Relaxed structures from a DFT study of an ordered alloy with Sc on 1 of 8 Al sites in AlN (P63mc); wurtzite structure, neutral Al7ScN8 cell of symmetry P3m1, in shear on (10-10) along [-12-10]

They can include metastable forms, forms that only their symmetry keeps from distorting, and reference structures, such as a clean host or a free molecule. Many lattices were held, and may come from another functional.

The crystal with its guest (Al7ScN8), relaxed in r2SCAN with the lattice free:
{"group": "P3m1", "cell": {"a": 6.323, "c": 5.008}, "sites": [["Al", "1b", "1/3", "2/3", 0.5046], ["Al", "3d", 0.3398, 0.1699, 0.501], ["Al", "3d", 0.5007, 0.0014, 0.0037], ["N", "1a", 0, 0, 0.5861], ["N", "1b", "1/3", "2/3", 0.1212], ["N", "3d", 0.0013, 0.5007, 0.623], ["N", "3d", 0.3555, 0.1778, 0.1258], ["Sc", "1a", 0, 0, 0.0115]]}

The crystal with its guest (7 Al, 8 N and 1 Sc atoms), relaxed in r2SCAN with its shear strain held at 1.4% and its other strains free:
16
Lattice="-0.0018 5.0081 0 -3.084 0.0002 5.4768 3.2373 0.0002 5.4768" pbc="T T T"
Al -0.006 2.499 1.841
N -0.083 4.379 1.883
Al 0.042 4.989 3.645
N 0.061 1.888 3.653
N -1.53 4.378 4.443
Al -1.522 2.499 4.528
Al 1.639 2.481 4.564
N 1.631 4.401 4.565
N 1.676 1.888 6.382
N -1.483 2.074 6.389
Sc -1.482 4.951 6.389
Al 1.672 4.99 6.398
Al 0.132 2.499 7.322
N 0.203 4.377 7.368
N 0.125 1.888 9.133
Al 0.132 4.99 9.126

The crystal with its guest (7 Al, 8 N and 1 Sc atoms), relaxed in r2SCAN with its shear strain held at 3.5% and its other strains free:
16
Lattice="-0.0039 5.0064 0 -2.9655 0.0011 5.4828 3.3488 0.0011 5.4828" pbc="T T T"
Al 0.031 2.498 1.841
N -0.049 4.38 1.88
Al 0.116 4.989 3.644
N 0.144 1.889 3.653
N -1.452 4.378 4.447
Al -1.432 2.499 4.533
Al 1.725 2.481 4.571
N 1.705 4.401 4.574
N 1.818 1.889 6.389
N -1.334 2.074 6.393
Sc -1.332 4.949 6.392
Al 1.808 4.989 6.406
Al 0.283 2.499 7.334
N 0.35 4.375 7.384
N 0.322 1.889 9.144
Al 0.32 4.989 9.139

The crystal with its guest (7 Al, 8 N and 1 Sc atoms), relaxed in r2SCAN with its shear strain held at 7% and its other strains free:
16
Lattice="-0.0087 4.9999 0 -2.7613 0.0044 5.5039 3.5278 0.0044 5.5039" pbc="T T T"
Al 0.095 2.496 1.845
N 0.011 4.381 1.884
Al 0.239 4.984 3.649
N 0.282 1.89 3.655
Al -1.28 2.496 4.549
N -1.321 4.373 4.465
Al 1.864 2.48 4.594
N 1.823 4.4 4.606
N 2.052 1.892 6.41
N -1.083 2.076 6.407
Sc -1.078 4.942 6.402
Al 2.031 4.986 6.435
Al 0.534 2.5 7.37
N 0.592 4.373 7.432
N 0.648 1.892 9.177
Al 0.63 4.988 9.181

The crystal with its guest (7 Al, 8 N and 1 Sc atoms), relaxed in r2SCAN with its shear strain held at 10.5% and its other strains free:
16
Lattice="-0.0141 4.9887 0 -2.5499 0.0088 5.5351 3.6998 0.0088 5.5351" pbc="T T T"
Al 0.16 2.489 1.853
N 0.075 4.378 1.892
N 0.419 1.891 3.661
Al 0.36 4.976 3.656
N -1.189 4.368 4.491
Al -1.126 2.493 4.574
Al 1.997 2.478 4.629
N 1.932 4.396 4.656
N 2.283 1.895 6.442
N -0.826 2.079 6.427
Sc -0.817 4.928 6.417
Al 2.251 4.98 6.478
Al 0.785 2.498 7.423
N 0.832 4.369 7.498
N 0.972 1.895 9.227
Al 0.935 4.983 9.238

The crystal with its guest (7 Al, 8 N and 1 Sc atoms), relaxed in r2SCAN with its shear strain held at 14% and its other strains free:
16
Lattice="-0.0193 4.973 0 -2.333 0.0143 5.571 3.8661 0.0143 5.571" pbc="T T T"
Al 0.228 2.482 1.861
N 0.143 4.373 1.901
N 0.556 1.892 3.665
Al 0.481 4.964 3.662
N -1.055 4.36 4.522
Al -0.971 2.488 4.601
Al 2.123 2.472 4.673
N 2.034 4.391 4.718
N -0.563 2.081 6.446
Sc -0.547 4.907 6.428
N 2.513 1.899 6.48
Al 2.472 4.969 6.53
Al 1.035 2.495 7.484
N 1.071 4.363 7.576
N 1.293 1.9 9.282
Al 1.238 4.976 9.307

The crystal with its guest (7 Al, 8 N and 1 Sc atoms), relaxed in r2SCAN with its shear strain held at 17.5% and its other strains free:
16
Lattice="-0.0219 4.9529 0 -2.1118 0.0193 5.6073 4.0283 0.0193 5.6073" pbc="T T T"
Al 0.3 2.472 1.868
N 0.217 4.362 1.909
N 0.692 1.891 3.664
Al 0.602 4.945 3.662
Al -0.815 2.478 4.628
N -0.917 4.348 4.557
Al 2.242 2.464 4.722
N 2.131 4.384 4.788
Sc -0.265 4.879 6.434
N 2.744 1.902 6.518
N -0.293 2.082 6.46
Al 2.698 4.955 6.583
Al 1.287 2.489 7.549
N 1.314 4.355 7.657
N 1.611 1.902 9.34
Al 1.542 4.964 9.378

The crystal with its guest (7 Al, 8 N and 1 Sc atoms), relaxed in r2SCAN with its shear strain held at 24.5% and its other strains free:
16
Lattice="-0.0161 4.9003 0 -1.6639 0.0173 5.6692 4.347 0.0173 5.6692" pbc="T T T"
Al 0.459 2.44 1.871
N 0.376 4.322 1.924
N 0.959 1.879 3.642
Al 0.855 4.885 3.647
N -0.627 4.312 4.627
Al -0.51 2.441 4.672
Al 2.454 2.421 4.837
N 2.335 4.352 4.921
Sc 0.316 4.79 6.421
N 0.279 2.074 6.455
N 3.219 1.889 6.586
Al 3.175 4.893 6.676
Al 1.8 2.45 7.681
N 1.806 4.319 7.798
N 2.236 1.885 9.449
Al 2.156 4.904 9.502

The crystal with its guest (7 Al, 8 N and 1 Sc atoms), relaxed in r2SCAN with its shear strain held at 21% and its other strains free:
16
Lattice="-0.0217 4.9286 0 -1.8877 0.0199 5.6409 4.1875 0.0199 5.6409" pbc="T T T"
Al 0.377 2.458 1.872
N 0.295 4.346 1.915
N 0.827 1.887 3.658
Al 0.725 4.919 3.656
N -0.776 4.331 4.591
Al -0.66 2.462 4.654
Al 2.353 2.447 4.777
N 2.226 4.371 4.857
Sc 0.024 4.838 6.43
N -0.012 2.079 6.465
N 2.978 1.898 6.554
Al 2.931 4.928 6.634
Al 1.542 2.473 7.616
N 1.558 4.339 7.733
N 1.926 1.896 9.397
Al 1.845 4.939 9.445

The crystal with its guest (Al7ScN8), relaxed in PBEsol with the lattice free:
{"group": "P3m1", "cell": {"a": 6.337, "c": 5.009}, "sites": [["Al", "1b", "1/3", "2/3", 0.5046], ["Al", "3d", 0.3395, 0.1698, 0.5017], ["Al", "3d", 0.5005, 0.0011, 0.0039], ["N", "1a", 0, 0, 0.5883], ["N", "1b", "1/3", "2/3", 0.1207], ["N", "3d", 0.0014, 0.5007, 0.6223], ["N", "3d", 0.3542, 0.1771, 0.125], ["Sc", "1a", 0, 0, 0.0114]]}

The crystal with its guest (7 Al, 8 N and 1 Sc atoms), relaxed in PBEsol with its shear strain held at 1.4% and its other strains free:
16
Lattice="-0.0014 5.0083 0 -3.0907 0.0002 5.4892 3.2444 0.0002 5.4892" pbc="T T T"
Al -0.005 2.495 1.845
N -0.077 4.383 1.884
N 0.062 1.892 3.662
Al 0.044 4.989 3.654
Al -1.525 2.495 4.54
N -1.533 4.382 4.46
Al 1.643 2.481 4.575
N 1.635 4.404 4.575
N 1.68 1.892 6.396
N -1.486 2.062 6.404
Sc -1.485 4.951 6.403
Al 1.676 4.989 6.41
Al 0.131 2.496 7.338
N 0.198 4.381 7.381
Al 0.131 4.989 9.148
N 0.126 1.891 9.154

The crystal with its guest (7 Al, 8 N and 1 Sc atoms), relaxed in PBEsol with its shear strain held at 3.5% and its other strains free:
16
Lattice="-0.0041 5.0063 0 -2.9717 0.0013 5.4958 3.3558 0.0013 5.4958" pbc="T T T"
Al 0.032 2.495 1.845
N -0.044 4.384 1.882
N 0.145 1.892 3.661
Al 0.119 4.988 3.654
Al -1.435 2.495 4.545
N -1.455 4.381 4.465
Al 1.728 2.481 4.582
N 1.709 4.404 4.585
N 1.823 1.893 6.403
N -1.337 2.063 6.408
Sc -1.336 4.95 6.407
Al 1.811 4.988 6.419
Al 0.282 2.496 7.35
N 0.343 4.38 7.398
N 0.323 1.892 9.165
Al 0.319 4.988 9.162

The crystal with its guest (7 Al, 8 N and 1 Sc atoms), relaxed in PBEsol with its shear strain held at 7% and its other strains free:
16
Lattice="-0.0093 4.9991 0 -2.7665 0.0044 5.5176 3.5348 0.0044 5.5176" pbc="T T T"
Al 0.095 2.491 1.849
N 0.015 4.384 1.886
N 0.284 1.894 3.664
Al 0.242 4.983 3.659
N -1.324 4.378 4.484
Al -1.283 2.493 4.562
Al 1.867 2.479 4.606
N 1.825 4.402 4.619
N 2.058 1.895 6.425
N -1.084 2.065 6.423
Sc -1.083 4.942 6.419
Al 2.034 4.984 6.449
Al 0.533 2.495 7.388
N 0.584 4.376 7.446
N 0.651 1.895 9.2
Al 0.63 4.986 9.203

The crystal with its guest (7 Al, 8 N and 1 Sc atoms), relaxed in PBEsol with its shear strain held at 10.5% and its other strains free:
16
Lattice="-0.0144 4.9871 0 -2.5539 0.0096 5.5499 3.7063 0.0096 5.5499" pbc="T T T"
Al 0.16 2.486 1.857
N 0.078 4.382 1.895
N 0.423 1.895 3.669
Al 0.365 4.974 3.667
N -1.191 4.371 4.512
Al -1.128 2.489 4.587
Al 1.999 2.477 4.643
N 1.934 4.398 4.67
N -0.825 2.068 6.443
Sc -0.821 4.928 6.434
N 2.29 1.899 6.458
Al 2.255 4.977 6.493
Al 0.784 2.494 7.442
N 0.824 4.373 7.515
N 0.976 1.899 9.25
Al 0.937 4.981 9.263

The crystal with its guest (7 Al, 8 N and 1 Sc atoms), relaxed in PBEsol with its shear strain held at 14% and its other strains free:
16
Lattice="-0.0198 4.9697 0 -2.3356 0.015 5.5868 3.8721 0.015 5.5868" pbc="T T T"
Al 0.228 2.477 1.866
N 0.146 4.374 1.905
N 0.562 1.896 3.673
Al 0.487 4.959 3.673
N -1.056 4.362 4.545
Al -0.973 2.482 4.616
Al 2.124 2.47 4.688
N 2.034 4.392 4.734
Sc -0.549 4.906 6.447
N 2.52 1.903 6.496
N -0.56 2.07 6.462
Al 2.476 4.965 6.545
Al 1.034 2.489 7.505
N 1.063 4.366 7.594
N 1.298 1.903 9.308
Al 1.241 4.972 9.333

The crystal with its guest (7 Al, 8 N and 1 Sc atoms), relaxed in PBEsol with its shear strain held at 17.5% and its other strains free:
16
Lattice="-0.024 4.947 0 -2.1128 0.0191 5.6241 4.0335 0.0191 5.6241" pbc="T T T"
Al 0.3 2.465 1.872
N 0.219 4.363 1.913
N 0.698 1.894 3.671
Al 0.608 4.936 3.674
Al -0.817 2.47 4.644
N -0.919 4.348 4.579
Al 2.24 2.459 4.74
N 2.127 4.382 4.806
N 2.752 1.903 6.534
N -0.287 2.07 6.476
Sc -0.267 4.874 6.452
Al 2.701 4.945 6.599
Al 1.285 2.48 7.573
N 1.303 4.355 7.677
N 1.616 1.903 9.368
Al 1.542 4.955 9.407

The crystal with its guest (7 Al, 8 N and 1 Sc atoms), relaxed in PBEsol with its shear strain held at 21% and its other strains free:
16
Lattice="-0.0233 4.9188 0 -1.888 0.0193 5.6575 4.1928 0.0193 5.6575" pbc="T T T"
Al 0.378 2.448 1.875
N 0.298 4.342 1.918
N 0.834 1.888 3.663
Al 0.733 4.904 3.666
N -0.776 4.328 4.614
Al -0.662 2.45 4.67
Al 2.347 2.44 4.797
N 2.221 4.368 4.878
Sc 0.026 4.828 6.447
N -0.003 2.064 6.478
N 2.987 1.899 6.571
Al 2.935 4.914 6.649
Al 1.538 2.461 7.64
N 1.548 4.337 7.754
N 1.929 1.898 9.426
Al 1.848 4.927 9.474

The crystal with its guest (7 Al, 8 N and 1 Sc atoms), relaxed in PBEsol with its shear strain held at 24.5% and its other strains free:
16
Lattice="-0.0172 4.8839 0 -1.6627 0.0152 5.6869 4.3517 0.0152 5.6869" pbc="T T T"
Al 0.462 2.425 1.874
N 0.379 4.313 1.926
N 0.968 1.88 3.647
Al 0.867 4.861 3.656
Al -0.512 2.423 4.69
N -0.626 4.303 4.651
Al 2.443 2.406 4.864
N 2.328 4.343 4.943
Sc 0.32 4.771 6.437
N 0.294 2.057 6.465
N 3.229 1.888 6.604
Al 3.18 4.869 6.689
Al 1.797 2.431 7.71
N 1.796 4.31 7.821
N 2.238 1.883 9.482
Al 2.16 4.881 9.532

The crystal with its guest (7 Al, 8 N and 1 Sc atoms), relaxed in PBEsol with its shear strain held at 22.75% and its other strains free:
16
Lattice="-0.0202 4.9021 0 -1.7752 0.0184 5.6728 4.2721 0.0184 5.6728" pbc="T T T"
Al 0.42 2.438 1.875
N 0.34 4.329 1.922
N 0.902 1.885 3.656
Al 0.8 4.884 3.662
N -0.701 4.317 4.632
Al -0.587 2.438 4.68
Al 2.397 2.425 4.83
N 2.273 4.357 4.913
Sc 0.174 4.802 6.441
N 0.144 2.062 6.473
N 3.108 1.895 6.588
Al 3.058 4.894 6.671
Al 1.667 2.448 7.675
N 1.672 4.325 7.788
N 2.084 1.892 9.454
Al 2.003 4.906 9.504

The crystal with its guest (7 Al, 8 N and 1 Sc atoms), relaxed in PBEsol with its shear strain held at 19.55% and its other strains free:
16
Lattice="-0.024 4.9308 0 -1.9809 0.0203 5.6446 4.1265 0.0203 5.6446" pbc="T T T"
Al 0.345 2.456 1.875
N 0.266 4.352 1.916
N 0.778 1.892 3.667
Al 0.681 4.919 3.67
N -0.836 4.337 4.599
Al -0.726 2.459 4.66
Al 2.303 2.448 4.774
N 2.18 4.375 4.85
Sc -0.095 4.849 6.449
N -0.121 2.068 6.478
N 2.889 1.903 6.557
Al 2.837 4.929 6.63
Al 1.433 2.47 7.614
N 1.446 4.345 7.724
N 1.8 1.901 9.403
Al 1.72 4.94 9.448

The crystal with its guest (Al7ScN8), relaxed in RPBE with the lattice free:
{"group": "P3m1", "cell": {"a": 6.403, "c": 5.081}, "sites": [["Al", "1b", "1/3", "2/3", 0.4955], ["Al", "3d", 0.3397, 0.1698, 0.4993], ["Al", "3d", 0.5008, 0.0016, 0.9962], ["N", "1a", 0, 0, 0.4124], ["N", "1b", "1/3", "2/3", 0.8785], ["N", "3d", 0.0013, 0.5006, 0.3768], ["N", "3d", 0.3545, 0.1773, 0.8743], ["Sc", "1a", 0, 0, 0.9899]]}

The crystal with its guest (7 Al, 8 N and 1 Sc atoms), relaxed in RPBE with its shear strain held at 1.4% and its other strains free:
16
Lattice="-0.0012 5.0807 0 -3.123 0.0001 5.5463 3.2782 0.0001 5.5463" pbc="T T T"
Al -0.005 2.537 1.865
N -0.079 4.443 1.904
N 0.062 1.915 3.699
Al 0.042 5.062 3.691
N -1.549 4.442 4.505
Al -1.54 2.537 4.587
Al 1.661 2.518 4.622
N 1.652 4.464 4.623
N 1.697 1.915 6.464
N -1.502 2.095 6.47
Sc -1.501 5.029 6.47
Al 1.693 5.062 6.48
Al 0.133 2.537 7.415
N 0.201 4.441 7.458
N 0.128 1.914 9.248
Al 0.135 5.061 9.241

The crystal with its guest (7 Al, 8 N and 1 Sc atoms), relaxed in RPBE with its shear strain held at 3.5% and its other strains free:
16
Lattice="-0.0036 5.0791 0 -3.003 0.0011 5.5525 3.3911 0.0011 5.5525" pbc="T T T"
Al 0.033 2.536 1.864
N -0.045 4.444 1.903
N 0.146 1.915 3.699
Al 0.117 5.061 3.691
N -1.47 4.441 4.51
Al -1.449 2.536 4.591
Al 1.749 2.517 4.629
N 1.728 4.463 4.632
N 1.841 1.915 6.47
N -1.352 2.096 6.474
Sc -1.351 5.028 6.474
Al 1.83 5.061 6.489
Al 0.287 2.537 7.426
N 0.349 4.44 7.475
N 0.327 1.915 9.259
Al 0.325 5.061 9.255

The crystal with its guest (7 Al, 8 N and 1 Sc atoms), relaxed in RPBE with its shear strain held at 7% and its other strains free:
16
Lattice="-0.0081 5.073 0 -2.7967 0.0036 5.5729 3.573 0.0036 5.5729" pbc="T T T"
Al 0.097 2.533 1.868
N 0.014 4.444 1.906
N 0.286 1.916 3.702
Al 0.241 5.057 3.695
N -1.337 4.438 4.528
Al -1.294 2.535 4.607
Al 1.891 2.516 4.651
N 1.849 4.462 4.663
N 2.079 1.917 6.49
N -1.098 2.097 6.488
Sc -1.096 5.021 6.485
Al 2.055 5.058 6.516
Al 0.542 2.537 7.461
N 0.594 4.436 7.52
N 0.659 1.917 9.292
Al 0.64 5.059 9.294

The crystal with its guest (7 Al, 8 N and 1 Sc atoms), relaxed in RPBE with its shear strain held at 10.5% and its other strains free:
16
Lattice="-0.0124 5.0629 0 -2.5834 0.008 5.6032 3.7478 0.008 5.6032" pbc="T T T"
Al 0.164 2.529 1.875
N 0.077 4.442 1.915
N 0.426 1.917 3.707
Al 0.365 5.05 3.703
Al -1.137 2.531 4.631
N -1.201 4.432 4.555
Al 2.028 2.514 4.684
N 1.963 4.458 4.71
N 2.313 1.921 6.521
N -0.839 2.099 6.508
Sc -0.834 5.009 6.5
Al 2.279 5.053 6.557
Al 0.797 2.536 7.511
N 0.837 4.433 7.585
N 0.988 1.92 9.338
Al 0.952 5.055 9.35

The crystal with its guest (7 Al, 8 N and 1 Sc atoms), relaxed in RPBE with its shear strain held at 14% and its other strains free:
16
Lattice="-0.0169 5.0485 0 -2.3643 0.0127 5.6389 3.9169 0.0127 5.6389" pbc="T T T"
Al 0.232 2.521 1.884
N 0.144 4.437 1.926
N 0.566 1.917 3.711
Al 0.489 5.039 3.711
N -1.064 4.425 4.587
Al -0.978 2.526 4.658
Al 2.159 2.51 4.726
N 2.07 4.453 4.771
N -0.574 2.101 6.528
Sc -0.564 4.99 6.515
N 2.546 1.923 6.557
Al 2.503 5.043 6.607
Al 1.051 2.533 7.572
N 1.08 4.427 7.661
N 1.316 1.923 9.393
Al 1.261 5.048 9.416

The crystal with its guest (7 Al, 8 N and 1 Sc atoms), relaxed in RPBE with its shear strain held at 17.5% and its other strains free:
16
Lattice="-0.0206 5.0298 0 -2.1408 0.0166 5.6754 4.0816 0.0166 5.6754" pbc="T T T"
Al 0.303 2.512 1.892
N 0.216 4.427 1.935
N 0.704 1.916 3.711
Al 0.611 5.021 3.713
N -0.925 4.413 4.621
Al -0.82 2.517 4.686
Al 2.281 2.502 4.774
N 2.169 4.445 4.838
N -0.302 2.101 6.543
Sc -0.284 4.963 6.523
N 2.78 1.924 6.594
Al 2.729 5.028 6.66
Al 1.306 2.526 7.636
N 1.324 4.418 7.742
N 1.639 1.925 9.45
Al 1.568 5.036 9.487

The crystal with its guest (7 Al, 8 N and 1 Sc atoms), relaxed in RPBE with its shear strain held at 24.5% and its other strains free:
16
Lattice="-0.0152 4.9804 0 -1.6863 0.0161 5.7388 4.4034 0.0161 5.7388" pbc="T T T"
Al 0.465 2.483 1.895
N 0.377 4.389 1.949
N 0.973 1.905 3.69
Al 0.864 4.967 3.696
Al -0.51 2.483 4.731
N -0.634 4.379 4.69
Al 2.497 2.465 4.889
N 2.372 4.417 4.975
N 0.275 2.092 6.541
Sc 0.308 4.88 6.509
N 3.26 1.915 6.665
Al 3.211 4.975 6.756
Al 1.826 2.492 7.77
N 1.825 4.385 7.889
N 2.271 1.91 9.561
Al 2.188 4.983 9.615

The crystal with its guest (7 Al, 8 N and 1 Sc atoms), relaxed in RPBE with its shear strain held at 21% and its other strains free:
16
Lattice="-0.0207 5.0067 0 -1.914 0.0182 5.7092 4.2429 0.0182 5.7092" pbc="T T T"
Al 0.38 2.499 1.896
N 0.294 4.412 1.942
N 0.84 1.912 3.705
Al 0.735 4.997 3.707
Al -0.663 2.503 4.711
N -0.782 4.397 4.655
Al 2.394 2.487 4.828
N 2.266 4.434 4.909
N -0.02 2.098 6.549
Sc 0.009 4.926 6.52
N 3.017 1.922 6.631
Al 2.964 5.006 6.712
Al 1.563 2.513 7.702
N 1.572 4.404 7.819
N 1.958 1.92 9.506
Al 1.875 5.014 9.555
